Relaxed structures from a DFT study of F2 adsorbed on bare cubic TaN(100), distorted

They can include metastable forms and reference structures, such as a clean host or a free molecule. Learned potentials proposed many of the starting structures, and made any amorphous part.

A slab (F2N48Ta48), relaxed in r2SCAN+rVV10 with the first 32 atoms held:
98
Lattice="12.4087 0 0 0 12.4087 0 0 0 22" pbc="T T F"
N 0 0 5
N 3.102 0 5
N 6.204 0 5
N 9.306 0 5
Ta 1.551 1.551 5
Ta 4.653 1.551 5
Ta 7.755 1.551 5
Ta 10.858 1.551 5
N 0 3.102 5
N 3.102 3.102 5
N 6.204 3.102 5
N 9.306 3.102 5
Ta 1.551 4.653 5
Ta 4.653 4.653 5
Ta 7.755 4.653 5
Ta 10.858 4.653 5
N 0 6.204 5
N 3.102 6.204 5
N 6.204 6.204 5
N 9.306 6.204 5
Ta 1.551 7.755 5
Ta 4.653 7.755 5
Ta 7.755 7.755 5
Ta 10.858 7.755 5
N 0 9.306 5
N 3.102 9.306 5
N 6.204 9.306 5
N 9.306 9.306 5
Ta 1.551 10.858 5
Ta 4.653 10.858 5
Ta 7.755 10.858 5
Ta 10.858 10.858 5
Ta 2.894 0.014 7.147
N 4.613 1.369 7.104
N 10.831 1.386 7.129
N 7.769 1.701 7.134
N 1.571 1.762 7.1
Ta 3.31 3.11 7.143
Ta 9.451 3.129 7.115
N 1.572 4.453 7.111
N 7.746 4.484 7.132
N 10.867 4.822 7.132
N 4.632 4.852 7.111
Ta 2.894 6.196 7.143
Ta 9.162 6.177 7.115
N 4.633 7.543 7.1
N 10.844 7.604 7.134
N 1.591 7.936 7.103
N 7.782 7.919 7.129
Ta 3.311 9.292 7.147
Ta 9.454 9.34 7.113
N 1.604 10.679 7.105
N 7.739 10.673 7.146
N 4.6 11.035 7.105
N 10.874 11.041 7.146
Ta 9.159 12.374 7.113
Ta 0.145 0.011 7.209
Ta 6.06 3.109 7.198
Ta 0.144 6.196 7.198
Ta 6.059 9.294 7.209
Ta 12.322 9.317 7.231
Ta 6.29 12.398 7.231
Ta 12.275 3.123 7.274
Ta 6.338 6.183 7.274
Ta 4.768 1.444 9.214
Ta 7.626 1.412 9.237
Ta 1.49 1.539 9.197
Ta 10.959 1.662 9.219
Ta 4.762 4.641 9.206
Ta 1.442 4.665 9.206
Ta 7.654 7.643 9.219
Ta 4.714 7.766 9.197
Ta 1.436 7.861 9.214
Ta 10.986 7.893 9.237
Ta 1.437 10.79 9.226
Ta 10.978 10.763 9.245
Ta 4.767 10.924 9.226
Ta 7.634 10.951 9.245
N 9.287 3.08 9.31
N 9.325 6.225 9.31
N 3.146 3.091 9.352
Ta 10.938 4.568 9.422
Ta 7.674 4.737 9.422
N 3.058 6.214 9.352
N 3.133 9.321 9.398
N 9.311 9.312 9.355
N 3.071 12.393 9.399
N 9.302 12.403 9.354
N 6.222 3.058 9.499
N 12.39 6.247 9.499
N 12.374 0.006 9.57
N 6.239 9.3 9.57
N 0.114 3.061 9.683
N 6.09 6.244 9.683
N 0.022 9.325 9.92
N 6.182 12.39 9.92
F 10.836 4.603 11.319
F 7.777 4.702 11.319

A slab (F2N48Ta48), relaxed in r2SCAN+rVV10 with the first 32 atoms held:
98
Lattice="12.4087 0 0 0 12.4087 0 0 0 22" pbc="T T F"
N 0 0 5
N 3.1 0 5
N 6.2 0 5
N 9.31 0 5
Ta 1.55 1.55 5
Ta 4.65 1.55 5
Ta 7.76 1.55 5
Ta 10.86 1.55 5
N 0 3.1 5
N 3.1 3.1 5
N 6.2 3.1 5
N 9.31 3.1 5
Ta 1.55 4.65 5
Ta 4.65 4.65 5
Ta 7.76 4.65 5
Ta 10.86 4.65 5
N 0 6.2 5
N 3.1 6.2 5
N 6.2 6.2 5
N 9.31 6.2 5
Ta 1.55 7.76 5
Ta 4.65 7.76 5
Ta 7.76 7.76 5
Ta 10.86 7.76 5
N 0 9.31 5
N 3.1 9.31 5
N 6.2 9.31 5
N 9.31 9.31 5
Ta 1.55 10.86 5
Ta 4.65 10.86 5
Ta 7.76 10.86 5
Ta 10.86 10.86 5
Ta 9.174 0.057 7.116
N 4.6 1.369 7.109
N 1.605 1.733 7.111
Ta 9.434 3.047 7.118
N 1.618 4.477 7.103
N 7.765 4.479 7.119
N 10.812 4.791 7.133
N 4.641 4.866 7.091
Ta 2.9 6.229 7.14
Ta 9.144 6.213 7.113
N 4.654 7.576 7.128
N 10.85 7.558 7.126
N 1.55 7.935 7.131
N 7.759 7.953 7.124
Ta 3.303 9.283 7.141
Ta 9.465 9.298 7.114
N 1.563 10.646 7.094
N 7.797 10.719 7.133
N 4.587 11.035 7.103
N 10.842 11.033 7.121
Ta 6.277 0.004 7.232
N 10.892 1.379 7.153
N 7.715 1.726 7.152
Ta 3.317 3.115 7.152
Ta 6.05 3.112 7.22
Ta 12.337 3.098 7.231
Ta 0.156 6.188 7.175
Ta 6.045 9.323 7.176
Ta 0.15 12.4 7.222
Ta 2.887 12.396 7.153
Ta 6.311 6.231 7.267
Ta 12.3 9.281 7.269
Ta 4.768 1.46 9.235
Ta 1.435 1.645 9.236
Ta 10.979 4.535 9.231
Ta 1.423 4.57 9.216
Ta 4.723 4.615 9.197
Ta 7.68 4.721 9.211
Ta 7.642 7.647 9.216
Ta 10.972 7.865 9.217
Ta 10.933 10.791 9.213
Ta 1.481 10.903 9.199
Ta 4.78 10.943 9.217
Ta 7.633 10.978 9.231
Ta 7.629 1.433 9.253
Ta 10.984 1.672 9.255
N 3.079 6.18 9.295
N 9.299 6.196 9.35
N 3.125 9.332 9.295
N 3.073 0.015 9.399
N 9.307 0.003 9.363
N 3.131 3.09 9.397
N 9.305 3.101 9.365
Ta 4.748 7.709 9.409
Ta 1.455 7.804 9.412
N 9.314 9.317 9.351
N 12.353 6.183 9.485
N 6.26 9.33 9.486
N 12.366 0.023 9.581
N 6.245 3.081 9.579
N 6.183 6.125 9.679
N 0.024 9.389 9.677
N 0.015 3.111 9.944
N 6.188 12.403 9.941
F 1.583 7.716 11.303
F 4.621 7.796 11.301

A slab (F2N48Ta48), relaxed in rev-vdW-DF2 with the first 32 atoms held:
98
Lattice="12.4534 0 0 0 12.4534 0 0 0 22.0792" pbc="T T F"
N 0 0 5.018
N 3.113 0 5.018
N 6.226 0 5.018
N 9.339 0 5.018
Ta 1.557 1.557 5.018
Ta 4.67 1.557 5.018
Ta 7.783 1.557 5.018
Ta 10.897 1.557 5.018
N 0 3.113 5.018
N 3.113 3.113 5.018
N 6.226 3.113 5.018
N 9.339 3.113 5.018
Ta 1.557 4.67 5.018
Ta 4.67 4.67 5.018
Ta 7.783 4.67 5.018
Ta 10.897 4.67 5.018
N 0 6.226 5.018
N 3.113 6.226 5.018
N 6.226 6.226 5.018
N 9.339 6.226 5.018
Ta 1.557 7.783 5.018
Ta 4.67 7.783 5.018
Ta 7.783 7.783 5.018
Ta 10.897 7.783 5.018
N 0 9.339 5.018
N 3.113 9.339 5.018
N 6.226 9.339 5.018
N 9.339 9.339 5.018
Ta 1.557 10.897 5.018
Ta 4.67 10.897 5.018
Ta 7.783 10.897 5.018
Ta 10.897 10.897 5.018
N 4.659 1.38 7.145
N 1.58 1.736 7.146
N 1.569 4.48 7.147
N 7.779 4.504 7.149
N 10.901 4.835 7.149
N 4.658 4.859 7.147
N 4.647 7.603 7.146
N 1.567 7.959 7.144
N 10.865 1.387 7.152
N 7.794 1.725 7.152
Ta 3.288 3.115 7.167
Ta 6.106 3.129 7.249
Ta 9.498 3.134 7.162
Ta 0.121 6.21 7.249
Ta 2.938 6.224 7.167
Ta 9.182 6.205 7.161
N 10.887 7.614 7.152
N 7.815 7.952 7.152
Ta 3.275 9.347 7.171
Ta 9.5 9.353 7.162
N 1.565 10.725 7.158
N 7.784 10.716 7.162
N 4.661 11.067 7.158
N 10.896 11.076 7.162
Ta 2.952 12.446 7.171
Ta 9.18 12.439 7.162
Ta 0.12 0.007 7.252
Ta 12.316 3.117 7.256
Ta 6.364 6.222 7.256
Ta 6.107 9.332 7.252
Ta 12.338 9.342 7.261
Ta 6.342 12.451 7.261
Ta 1.503 1.513 9.251
Ta 4.74 1.536 9.252
Ta 7.697 1.46 9.26
Ta 10.993 1.605 9.254
Ta 4.752 4.62 9.251
Ta 1.474 4.719 9.251
Ta 7.687 7.734 9.254
Ta 1.487 7.803 9.252
Ta 4.724 7.826 9.251
Ta 10.983 7.879 9.26
Ta 1.48 10.917 9.271
Ta 4.746 10.875 9.271
Ta 7.702 10.928 9.27
Ta 10.977 10.864 9.27
N 3.137 3.105 9.419
N 9.332 3.084 9.361
Ta 10.963 4.635 9.444
Ta 7.717 4.704 9.444
N 3.089 6.234 9.419
N 9.347 6.255 9.361
N 9.341 9.348 9.43
N 9.339 12.445 9.43
N 3.125 9.349 9.46
N 3.101 12.443 9.46
N 0.086 3.091 9.611
N 6.244 3.065 9.582
N 6.14 6.248 9.612
N 12.435 6.274 9.582
N 12.427 0.006 9.675
N 6.252 9.333 9.675
N 0.039 9.363 9.725
N 6.188 12.429 9.726
F 10.876 4.618 11.355
F 7.804 4.72 11.355

A slab (F2N48Ta48), relaxed in vdW-DF2 with the first 32 atoms held:
98
Lattice="12.7711 0 0 0 12.7711 0 0 0 22.6424" pbc="T T F"
N 0 0 5.146
N 3.193 0 5.146
N 6.385 0 5.146
N 9.578 0 5.146
Ta 1.596 1.596 5.146
Ta 4.789 1.596 5.146
Ta 7.981 1.596 5.146
Ta 11.175 1.596 5.146
N 0 3.193 5.146
N 3.193 3.193 5.146
N 6.385 3.193 5.146
N 9.578 3.193 5.146
Ta 1.596 4.789 5.146
Ta 4.789 4.789 5.146
Ta 7.981 4.789 5.146
Ta 11.175 4.789 5.146
N 0 6.385 5.146
N 3.193 6.385 5.146
N 6.385 6.385 5.146
N 9.578 6.385 5.146
Ta 1.596 7.981 5.146
Ta 4.789 7.981 5.146
Ta 7.981 7.981 5.146
Ta 11.175 7.981 5.146
N 0 9.578 5.146
N 3.193 9.578 5.146
N 6.385 9.578 5.146
N 9.578 9.578 5.146
Ta 1.596 11.175 5.146
Ta 4.789 11.175 5.146
Ta 7.981 11.175 5.146
Ta 11.175 11.175 5.146
N 4.729 1.39 7.324
N 11.126 1.528 7.348
N 8.021 1.682 7.346
N 1.644 1.807 7.31
Ta 9.614 3.358 7.334
N 1.642 4.623 7.34
N 4.744 4.954 7.34
Ta 9.543 6.22 7.334
N 4.741 7.77 7.31
N 11.136 7.896 7.346
N 8.03 8.049 7.347
N 1.657 8.188 7.324
Ta 9.634 9.716 7.332
N 1.649 11.01 7.329
N 4.736 11.338 7.329
Ta 9.522 12.632 7.332
Ta 0.186 0.037 7.412
Ta 2.95 0.017 7.369
Ta 3.428 3.181 7.372
Ta 6.184 3.168 7.388
N 7.86 4.684 7.351
N 11.297 4.894 7.351
Ta 0.201 6.409 7.388
Ta 2.958 6.396 7.372
Ta 6.199 9.54 7.412
Ta 3.435 9.561 7.369
N 7.885 11.025 7.394
N 11.271 11.323 7.394
Ta 12.726 9.594 7.514
Ta 6.43 12.754 7.514
Ta 12.719 3.219 7.555
Ta 6.437 6.358 7.555
Ta 4.931 1.445 9.541
Ta 7.827 1.437 9.534
Ta 1.468 1.684 9.548
Ta 11.303 1.768 9.544
Ta 7.853 7.81 9.544
Ta 4.918 7.893 9.548
Ta 1.454 8.132 9.541
Ta 11.329 8.14 9.534
Ta 1.454 11.073 9.55
Ta 4.931 11.275 9.55
N 9.534 0.001 9.597
N 3.187 3.185 9.569
N 9.579 3.197 9.574
Ta 1.424 4.666 9.568
Ta 4.961 4.911 9.568
N 3.198 6.392 9.569
N 9.577 6.38 9.574
N 3.206 9.589 9.602
N 9.622 9.576 9.597
Ta 11.326 11.03 9.58
Ta 7.829 11.318 9.58
N 3.179 12.759 9.602
N 6.389 3.176 9.721
N 12.767 6.401 9.722
N 12.721 0.012 9.788
Ta 11.271 4.681 9.801
Ta 7.885 4.896 9.801
N 6.434 9.566 9.788
N 0.096 3.115 10.279
N 6.289 6.463 10.279
N 0.022 9.586 10.305
N 6.363 12.762 10.305
F 8.034 4.746 11.723
F 11.122 4.831 11.723

A slab (F2N48Ta48), relaxed in RPBE with the first 32 atoms held:
98
Lattice="12.5552 0 0 0 12.5552 0 0 0 22.2596" pbc="T T F"
N 0 0 5.059
N 3.139 0 5.059
N 6.277 0 5.059
N 9.416 0 5.059
Ta 1.569 1.569 5.059
Ta 4.708 1.569 5.059
Ta 7.846 1.569 5.059
Ta 10.986 1.569 5.059
N 0 3.139 5.059
N 3.139 3.139 5.059
N 6.277 3.139 5.059
N 9.416 3.139 5.059
Ta 1.569 4.708 5.059
Ta 4.708 4.708 5.059
Ta 7.846 4.708 5.059
Ta 10.986 4.708 5.059
N 0 6.277 5.059
N 3.139 6.277 5.059
N 6.277 6.277 5.059
N 9.416 6.277 5.059
Ta 1.569 7.846 5.059
Ta 4.708 7.846 5.059
Ta 7.846 7.846 5.059
Ta 10.986 7.846 5.059
N 0 9.416 5.059
N 3.139 9.416 5.059
N 6.277 9.416 5.059
N 9.416 9.416 5.059
Ta 1.569 10.986 5.059
Ta 4.708 10.986 5.059
Ta 7.846 10.986 5.059
Ta 10.986 10.986 5.059
Ta 2.946 0.006 7.238
N 4.675 1.393 7.193
N 10.956 1.402 7.211
N 7.86 1.726 7.216
N 1.591 1.768 7.191
Ta 3.332 3.145 7.231
Ta 9.561 3.164 7.212
N 1.584 4.512 7.198
N 7.841 4.542 7.213
N 4.693 4.904 7.197
N 10.991 4.874 7.213
Ta 2.945 6.27 7.231
Ta 9.271 6.251 7.211
N 4.686 7.647 7.191
N 10.972 7.69 7.216
N 1.602 8.023 7.193
N 7.876 8.013 7.211
Ta 3.331 9.41 7.237
Ta 9.564 9.441 7.209
N 1.612 10.81 7.197
N 7.84 10.803 7.226
N 4.665 11.16 7.197
N 10.992 11.167 7.226
Ta 9.268 12.529 7.209
Ta 0.132 0.007 7.291
Ta 6.149 3.151 7.285
Ta 12.422 3.156 7.333
Ta 0.129 6.265 7.285
Ta 6.41 6.259 7.333
Ta 6.146 9.408 7.291
Ta 12.467 9.425 7.295
Ta 6.365 12.545 7.295
Ta 7.72 1.431 9.336
Ta 4.811 1.473 9.32
Ta 1.511 1.557 9.308
Ta 11.09 1.665 9.32
Ta 1.474 4.723 9.311
Ta 4.803 4.692 9.311
Ta 7.742 7.751 9.32
Ta 1.467 7.942 9.319
Ta 4.766 7.858 9.308
Ta 11.112 7.985 9.336
Ta 1.468 10.934 9.334
Ta 11.102 10.904 9.345
Ta 4.809 11.036 9.334
Ta 7.729 11.066 9.345
N 9.408 3.114 9.433
N 9.424 6.301 9.433
N 3.185 3.127 9.491
Ta 11.071 4.63 9.539
Ta 7.761 4.785 9.539
N 3.092 6.288 9.491
N 3.17 9.428 9.537
N 9.427 9.424 9.488
N 3.106 12.542 9.537
N 9.405 12.546 9.488
N 6.285 3.092 9.62
N 12.547 6.324 9.62
N 12.53 0.006 9.704
N 6.302 9.409 9.704
N 0.107 3.101 9.771
N 6.17 6.314 9.771
N 0.029 9.439 9.991
N 6.248 12.531 9.992
F 10.991 4.657 11.465
F 7.842 4.758 11.465
